Relaxed structures: Im-3m Na(110) on P63/mmc Mg(10-11)

12 cells of Na(110) on 8 of Mg(10-11), with [1-10] along [10-1-2]; the film is strained by +0.1% and −0.2% in the plane and +0.2% along its normal. The learned potential PET-MAD placed the film on the substrate, for up to three pairs of terminations. DFT then relaxed up to 6 Å on each side of the interface, with the rest of the substrate held and the rest of the film rigid, and the same atoms of each slab alone.

The interface (Mg80Na48), relaxed in r2SCAN+rVV10:
128
Lattice="0 11.8023 0 -12.567 0 0 0 0 34.56" pbc="T T F"
Mg -12.563 1.499 6.5
Mg -9.421 1.499 6.5
Mg -6.28 1.499 6.5
Mg -3.138 1.499 6.5
Mg -10.992 7.4 6.5
Mg -7.851 7.4 6.5
Mg -4.709 7.4 6.5
Mg -1.567 7.4 6.5
Mg -12.563 4.687 6.846
Mg -9.422 4.687 6.846
Mg -6.28 4.687 6.846
Mg -3.138 4.687 6.846
Mg -10.992 10.588 6.846
Mg -7.851 10.588 6.846
Mg -4.709 10.588 6.846
Mg -1.567 10.588 6.846
Mg -10.992 2.832 8.883
Mg -7.851 2.832 8.883
Mg -4.709 2.832 8.883
Mg -1.567 2.832 8.883
Mg -12.563 8.733 8.883
Mg -9.421 8.733 8.883
Mg -6.28 8.733 8.883
Mg -3.138 8.733 8.883
Mg -9.424 0.087 9.304
Mg -6.282 0.087 9.304
Mg -3.141 0.087 9.304
Mg 0.001 0.087 9.304
Mg -10.995 5.988 9.304
Mg -7.853 5.988 9.304
Mg -4.712 5.988 9.304
Mg -1.57 5.988 9.304
Mg -9.425 4.136 11.311
Mg -6.284 4.136 11.311
Mg -3.142 4.136 11.311
Mg 0 4.136 11.311
Mg -10.996 10.037 11.311
Mg -7.854 10.037 11.311
Mg -4.713 10.037 11.311
Mg -1.571 10.037 11.311
Mg -10.996 1.394 11.713
Mg -7.854 1.394 11.713
Mg -4.713 1.394 11.713
Mg -1.571 1.394 11.713
Mg -9.425 7.295 11.713
Mg -6.284 7.295 11.713
Mg -3.142 7.295 11.713
Mg 0 7.295 11.713
Mg -7.851 5.447 13.748
Mg -9.428 11.351 13.748
Mg -10.996 5.442 13.751
Mg -1.573 5.445 13.752
Mg -4.713 5.451 13.756
Mg -6.283 11.344 13.753
Mg -3.142 11.346 13.754
Mg 0.001 11.352 13.751
Mg -9.419 2.673 14.129
Mg -6.276 2.676 14.135
Mg -3.153 2.675 14.135
Mg -0.006 2.673 14.132
Mg -11 8.579 14.134
Mg -7.863 8.574 14.129
Mg -4.71 8.572 14.133
Mg -1.56 8.576 14.132
Mg -7.844 0.84 16.205
Mg -4.718 0.806 16.235
Mg -10.994 0.859 16.24
Mg -1.588 0.853 16.217
Mg -12.558 6.716 16.22
Mg -9.435 6.729 16.208
Mg -6.293 6.758 16.236
Mg -3.125 6.759 16.231
Mg -10.993 3.964 16.498
Mg -7.849 4.021 16.496
Mg -1.582 4.001 16.5
Mg -4.715 4.064 16.525
Mg -9.429 9.941 16.504
Mg -6.292 9.869 16.497
Mg -3.131 9.883 16.502
Mg -12.565 9.958 16.515
Na -9.056 2.367 19.099
Na -0.218 2.384 19.097
Na -8.396 8.246 19.116
Na -4.636 8.292 19.095
Na -10.862 5.626 19.238
Na -0.738 8.233 19.174
Na -4.419 2.326 19.251
Na -6.604 5.222 19.307
Na -2.582 5.32 19.305
Na -10.89 11.063 19.309
Na -2.393 11.334 19.286
Na -6.71 11.452 19.257
Na -6.713 2.325 22.137
Na -10.852 8.233 22.1
Na -10.879 2.295 22.208
Na -2.426 2.319 22.194
Na -8.788 5.272 22.205
Na -0.384 5.285 22.2
Na -6.644 8.205 22.211
Na -2.542 8.209 22.211
Na -0.403 11.148 22.249
Na -8.754 11.166 22.225
Na -4.58 11.19 22.195
Na -4.582 5.242 22.264
Na -8.771 2.287 25.209
Na -4.582 2.287 25.209
Na -0.393 2.287 25.209
Na -10.865 5.238 25.209
Na -6.676 5.238 25.209
Na -2.487 5.238 25.209
Na -8.771 8.188 25.209
Na -4.582 8.188 25.209
Na -0.393 8.188 25.209
Na -10.865 11.139 25.209
Na -6.676 11.139 25.209
Na -2.487 11.139 25.209
Na -10.865 2.291 28.171
Na -6.676 2.291 28.171
Na -2.487 2.291 28.171
Na -8.77 5.242 28.171
Na -4.581 5.242 28.171
Na -0.392 5.242 28.171
Na -10.865 8.192 28.171
Na -6.676 8.192 28.171
Na -2.487 8.192 28.171
Na -8.77 11.143 28.171
Na -4.581 11.143 28.171
Na -0.392 11.143 28.171

The strained slab of Im-3m Na(110) alone (Na48), relaxed in r2SCAN+rVV10:
48
Lattice="0 11.8023 0 -12.567 0 0 0 0 22.4" pbc="T T F"
Na -0.308 2.348 6.822
Na -8.858 2.401 6.794
Na -4.555 2.372 6.792
Na -6.678 5.28 6.816
Na -2.465 5.292 6.819
Na -10.915 5.419 6.843
Na -8.702 8.279 6.826
Na -4.589 8.275 6.824
Na -0.455 8.303 6.796
Na -10.866 11.145 6.802
Na -6.68 11.295 6.835
Na -2.469 11.274 6.83
Na -10.869 2.322 9.74
Na -6.686 2.29 9.696
Na -2.482 2.295 9.697
Na -8.77 5.243 9.733
Na -4.589 5.253 9.707
Na -0.407 5.251 9.713
Na -10.865 8.2 9.655
Na -6.701 8.188 9.708
Na -2.486 8.217 9.719
Na -4.585 11.138 9.729
Na -8.761 11.154 9.71
Na -0.366 11.163 9.718
Na -8.773 2.283 12.646
Na -4.584 2.283 12.646
Na -0.395 2.283 12.646
Na -10.868 5.233 12.646
Na -6.679 5.233 12.646
Na -2.49 5.233 12.646
Na -8.773 8.184 12.646
Na -4.584 8.184 12.646
Na -0.395 8.184 12.646
Na -10.868 11.134 12.646
Na -6.679 11.134 12.646
Na -2.49 11.134 12.646
Na -10.868 2.287 15.608
Na -6.679 2.287 15.608
Na -2.49 2.287 15.608
Na -8.773 5.237 15.608
Na -4.584 5.237 15.608
Na -0.395 5.237 15.608
Na -10.868 8.188 15.608
Na -6.679 8.188 15.608
Na -2.49 8.188 15.608
Na -8.773 11.138 15.608
Na -4.584 11.138 15.608
Na -0.395 11.138 15.608
